Relaxed surfaces of Al17Mn7O32 (P-43m)

Miller indices refer to the conventional cell with roughly a = 8.2 Å. A slab's termination, or an adsorbate's site, needn't be the most stable one. Unless it was free, the lattice is the bulk crystal's, which may come from another functional.

A (100) slab (34 Al, 14 Mn and 64 O atoms, net moment 11.8 μB), relaxed in r2SCAN with the first 54 atoms held:
112
Lattice="8.1798 0 0 0 8.1798 0 0 0 30.6396" pbc="T T F"
O 2.894 2.894 12.134
O 5.286 5.286 12.134
O 1.045 1.045 12.218
O 7.135 7.135 12.218
Al 3.067 1.007 12.256
Al 1.007 3.067 12.256
Al 7.173 5.113 12.256
Al 5.113 7.173 12.256
O 4.982 0.889 12.374
O 7.291 3.198 12.374
O 0.889 4.982 12.374
O 3.198 7.291 12.374
Al 0 0 13.263
Mn 4.09 4.09 13.263
O 3.198 0.889 14.152
O 0.889 3.198 14.152
O 7.291 4.982 14.152
O 4.982 7.291 14.152
Al 5.113 1.007 14.27
O 7.135 1.045 14.308
Al 7.173 3.067 14.27
Al 1.007 5.113 14.27
O 1.045 7.135 14.308
Al 3.067 7.173 14.27
O 5.286 2.894 14.392
O 2.894 5.286 14.392
Mn 2.057 2.057 15.32
Mn 6.123 6.123 15.32
O 5.286 1.129 16.157
O 7.051 2.894 16.157
O 1.129 5.286 16.157
O 2.894 7.051 16.157
Al 7.173 1.007 16.33
Al 5.123 3.056 16.319
Al 3.056 5.123 16.319
Al 1.007 7.173 16.33
O 0.889 0.889 16.461
O 3.203 3.203 16.466
O 4.977 4.977 16.466
O 7.291 7.291 16.461
Mn 4.09 0 17.353
Mn 0 4.09 17.353
O 7.291 0.889 18.245
O 4.977 3.203 18.24
O 3.203 4.977 18.24
O 0.889 7.291 18.245
Al 1.007 1.007 18.376
Al 3.056 3.056 18.386
Al 5.123 5.123 18.386
Al 7.173 7.173 18.376
O 2.894 1.129 18.549
O 1.129 2.894 18.549
O 7.051 5.286 18.549
O 5.286 7.051 18.549
Mn 6.126 6.126 6.994
O 5.32 1.196 8.073
O 6.937 2.906 8.073
O 1.196 5.32 8.073
O 2.906 6.937 8.073
O 0.822 0.822 8.254
Al 7.14 1.084 8.282
Al 5.119 3.012 8.318
O 3.26 3.26 8.306
O 5.019 5.019 8.303
Al 3.012 5.119 8.318
Al 1.084 7.14 8.282
O 7.251 7.251 8.264
Mn 4.077 0.013 8.996
Mn 0.013 4.077 8.996
O 7.301 0.864 10.135
Al 1.028 1.028 10.099
O 0.864 7.301 10.135
Al 3.039 3.039 10.152
O 4.968 3.235 10.177
O 3.235 4.968 10.177
Al 5.145 5.145 10.198
Al 7.153 7.153 10.162
O 2.909 1.122 10.365
O 1.122 2.909 10.365
O 7.063 5.269 10.381
O 5.269 7.063 10.381
Mn 6.139 2.042 11.194
Mn 2.042 6.139 11.194
Mn 6.128 2.053 19.375
Mn 2.053 6.128 19.375
O 2.937 2.937 20.324
O 5.245 5.245 20.333
Al 3.057 1.043 20.438
O 1.054 1.054 20.356
Al 1.043 3.057 20.438
O 7.12 7.12 20.373
O 4.951 0.889 20.461
O 7.317 3.209 20.456
O 0.889 4.951 20.461
Al 7.141 5.117 20.477
Al 5.117 7.141 20.477
O 3.209 7.317 20.456
Al 8.176 8.176 21.439
Mn 4.118 4.118 21.772
O 3.152 0.918 22.343
Al 5.213 0.99 22.28
O 7.107 1.1 22.301
Al 7.168 3.023 22.284
O 0.918 3.152 22.343
O 7.351 4.911 22.336
Al 0.99 5.213 22.28
O 1.1 7.107 22.301
Al 3.023 7.168 22.284
O 4.911 7.351 22.336
O 5.38 2.777 22.6
O 2.777 5.38 22.6
Mn 2.177 2.177 23.654

A (100) slab (34 Al, 14 Mn and 64 O atoms, net moment 11.8 μB), relaxed in r2SCAN with the first 50 atoms held:
112
Lattice="8.1798 0 0 0 8.1798 0 0 0 29.7119" pbc="T T F"
Al 7.173 1.007 11.336
Al 5.123 3.056 11.326
Al 3.056 5.123 11.326
Al 1.007 7.173 11.336
O 0.889 0.889 11.467
O 3.203 3.203 11.472
O 4.977 4.977 11.472
O 7.291 7.291 11.467
Mn 4.09 0 12.359
Mn 0 4.09 12.359
O 4.977 3.203 13.246
O 3.203 4.977 13.246
O 7.291 0.889 13.251
O 0.889 7.291 13.251
Al 1.007 1.007 13.382
Al 3.056 3.056 13.393
Al 5.123 5.123 13.393
Al 7.173 7.173 13.382
O 2.894 1.129 13.555
O 1.129 2.894 13.555
O 7.051 5.286 13.555
O 5.286 7.051 13.555
Mn 6.123 2.057 14.392
Mn 2.057 6.123 14.392
O 2.894 2.894 15.32
O 5.286 5.286 15.32
O 1.045 1.045 15.404
Al 3.067 1.007 15.442
Al 1.007 3.067 15.442
Al 7.173 5.113 15.442
O 7.135 7.135 15.404
Al 5.113 7.173 15.442
O 4.982 0.889 15.56
O 7.291 3.198 15.56
O 0.889 4.982 15.56
O 3.198 7.291 15.56
Al 0 0 16.449
Mn 4.09 4.09 16.449
O 3.198 0.889 17.338
O 0.889 3.198 17.338
O 7.291 4.982 17.338
O 4.982 7.291 17.338
Al 5.113 1.007 17.456
O 7.135 1.045 17.494
Al 7.173 3.067 17.456
Al 1.007 5.113 17.456
O 1.045 7.135 17.494
Al 3.067 7.173 17.456
O 5.286 2.894 17.578
O 2.894 5.286 17.578
O 2.79 2.79 7.204
O 5.39 5.39 7.204
O 4.948 0.873 7.445
O 7.307 3.231 7.445
O 0.873 4.948 7.445
O 3.231 7.307 7.445
Al 3.029 0.983 7.481
O 1.102 1.102 7.487
Al 0.983 3.029 7.481
Al 7.197 5.151 7.481
O 7.078 7.078 7.487
Al 5.151 7.197 7.481
Mn 4.09 4.09 7.908
Al 0 0 8.288
O 3.224 0.863 9.34
Al 5.12 1.049 9.264
Al 7.131 3.06 9.264
O 0.863 3.224 9.34
O 7.316 4.956 9.34
Al 1.049 5.12 9.264
Al 3.06 7.131 9.264
O 4.956 7.316 9.34
O 7.12 1.06 9.41
O 5.241 2.939 9.436
O 2.939 5.241 9.436
O 1.06 7.12 9.41
Mn 2.054 2.054 10.32
Mn 6.125 6.125 10.32
O 5.279 1.156 11.259
O 7.024 2.901 11.259
O 1.156 5.279 11.259
O 2.901 7.024 11.259
Mn 2.049 2.049 18.468
Mn 6.131 6.131 18.468
O 5.273 1.123 19.353
O 7.056 2.907 19.353
O 1.123 5.273 19.353
O 2.907 7.056 19.353
Al 7.16 1.02 19.51
Al 5.139 3.041 19.488
Al 3.041 5.139 19.488
Al 1.02 7.16 19.51
O 0.873 0.873 19.585
O 3.224 3.224 19.559
O 4.956 4.956 19.559
O 7.307 7.307 19.585
Mn 4.09 0 20.669
Mn 0 4.09 20.669
Al 1.072 1.072 21.417
Al 3.025 3.025 21.393
O 4.98 3.2 21.428
O 3.2 4.98 21.428
Al 5.155 5.155 21.393
Al 7.108 7.108 21.417
O 7.295 0.885 21.458
O 0.885 7.295 21.458
O 2.888 1.212 21.639
O 1.212 2.888 21.639
O 6.968 5.291 21.639
O 5.291 6.968 21.639
Mn 6.131 2.048 22.753
Mn 2.048 6.131 22.753

A (210) slab (51 Al, 21 Mn and 96 O atoms, net moment 17.3 μB), relaxed in r2SCAN with the first 62 atoms held:
168
Lattice="8.1798 0 0 0 18.2906 0 0 0 26.2643" pbc="T T F"
O 2.894 5.012 11.019
Mn 0 1.829 11.273
Mn 4.09 10.974 11.273
O 2.894 16.937 11.527
O 4.977 3.019 11.67
Al 3.056 3.216 11.735
O 7.135 7.783 11.701
O 0.889 12.17 11.669
Al 7.173 12.34 11.716
O 5.286 12.549 11.748
Al 1.007 16.904 11.737
O 1.129 3.434 11.808
Al 5.113 7.766 11.752
O 3.198 7.714 11.91
O 7.291 16.858 11.907
Mn 6.123 4.557 12.182
Mn 2.057 13.713 12.204
O 3.203 1.433 12.463
O 7.291 10.574 12.467
O 5.286 14.917 12.537
O 1.045 5.915 12.635
Al 1.007 10.509 12.631
Al 7.173 15.104 12.637
Al 5.123 1.367 12.66
Al 3.067 5.966 12.652
O 4.982 6.124 12.705
O 0.889 15.268 12.702
O 2.894 10.409 12.818
O 7.051 1.294 12.878
Al 0 7.316 13.102
Mn 4.09 16.462 13.102
O 7.051 13.338 13.326
O 2.894 4.223 13.386
O 4.982 8.509 13.5
Al 5.123 13.266 13.545
O 0.889 17.655 13.502
Al 1.007 4.123 13.573
O 1.045 8.718 13.569
Al 3.067 8.667 13.552
Al 7.173 17.819 13.567
O 7.291 4.058 13.737
O 3.203 13.2 13.742
O 5.286 18.006 13.667
Mn 2.057 0.92 14.001
Mn 6.123 10.076 14.022
O 3.198 6.919 14.295
O 7.291 16.065 14.297
O 1.129 11.199 14.396
O 5.286 2.083 14.456
Al 7.173 2.293 14.489
O 0.889 2.463 14.535
O 7.135 6.849 14.504
Al 5.113 6.866 14.453
Al 3.056 11.417 14.469
O 4.977 11.614 14.535
Al 1.007 16.019 14.468
O 2.894 15.987 14.677
Mn 4.09 3.658 14.931
Mn 0 12.803 14.931
O 2.894 9.62 15.185
O 0.889 4.853 15.328
O 4.977 13.993 15.328
O 5.189 16.323 7.051
Mn 4.569 17.939 7.618
O 2.513 5.075 7.812
O 0.8 1.295 8.106
Al 3.445 10.464 8.092
O 5.435 1.35 8.167
O 7.358 5.795 8.245
O 5.232 10.464 8.196
O 6.877 14.32 8.201
Al 5.132 15.018 8.171
Al 0.961 5.615 8.342
O 3.165 14.945 8.286
Al 7.196 1.196 8.429
Mn 2.084 2.925 8.378
Mn 6.309 12.179 8.379
O 3.491 8.789 8.764
O 7.457 17.822 8.901
O 5.247 4.014 9.1
Al 5.282 8.862 9.128
O 4.804 13.298 9.123
Al 2.952 13.379 9.125
O 2.89 17.748 9.092
Al 1.053 17.963 9.069
Mn 3.968 5.561 9.171
O 7.098 8.628 9.236
O 1.116 13.21 9.19
O 0.683 4.089 9.279
Al 6.995 4.252 9.255
Al 8.135 14.556 9.397
O 2.831 11.475 9.572
Al 5.051 2.322 9.797
O 6.985 2.411 9.758
O 0.975 6.663 9.828
Al 7.175 6.914 9.829
Al 3.021 15.968 9.812
O 5.266 7.054 9.946
O 4.978 15.795 9.885
O 1.025 16.038 9.869
O 3.165 2.23 10.011
O 7.337 11.399 10.023
Al 1.01 11.552 9.987
Mn 2.191 8.274 10.187
Mn 6.137 17.348 10.311
O 3.202 14.271 10.738
O 1.18 0.268 10.808
Al 3.097 0.438 10.796
O 7.294 5.247 10.76
Al 7.247 9.604 10.802
O 0.951 9.798 10.833
Al 5.101 14.172 10.808
O 4.975 0.616 10.883
Al 1.006 5.059 10.907
O 5.33 9.443 10.893
O 7.139 14.158 10.909
Al 5.149 0.45 15.346
O 7.141 0.469 15.317
O 5.326 5.202 15.322
Al 7.22 5.037 15.384
Al 0.979 9.652 15.434
Al 3.095 14.186 15.445
O 1.161 14.364 15.382
O 3.253 0.307 15.473
O 7.234 9.462 15.473
Mn 1.991 6.487 15.869
Mn 6.26 15.456 15.999
O 7.281 3.25 16.188
O 5.251 7.602 16.249
Al 5.039 12.242 16.229
O 3.188 12.386 16.17
O 1.066 16.867 16.334
O 5.039 17.07 16.287
Al 0.978 3.109 16.404
Al 7.127 7.833 16.41
O 0.866 8.035 16.38
Al 3.1 16.863 16.379
O 2.938 3.002 16.491
O 6.844 12.453 16.605
Al 8.157 18.275 16.825
O 0.596 10.731 16.878
Al 2.998 1.204 17.021
O 1.154 1.327 17.041
O 4.954 1.356 17.047
Al 5.14 5.871 17.043
O 7.03 6.015 17.03
O 2.93 15.177 17.045
Mn 3.922 9.133 17.055
Al 7.011 10.453 17.06
O 5.227 10.696 17.131
O 3.341 5.98 17.197
Al 1.139 14.937 17.157
O 7.531 15.019 17.472
Al 3.092 4.334 17.749
Al 5.223 18.028 17.819
Mn 6.183 2.81 17.898
Mn 2.104 11.578 17.871
O 1.358 4.047 18.011
O 7.28 8.897 17.956
O 3.391 17.953 17.974
O 4.864 4.327 18.065
O 1.094 13.348 18.086
Al 7.502 13.342 18.073
O 6.933 18.056 18.058
Al 0.928 8.606 18.197
O 2.42 9.592 18.28
Mn 0.273 5.584 18.616
O 0.967 7.194 19.159
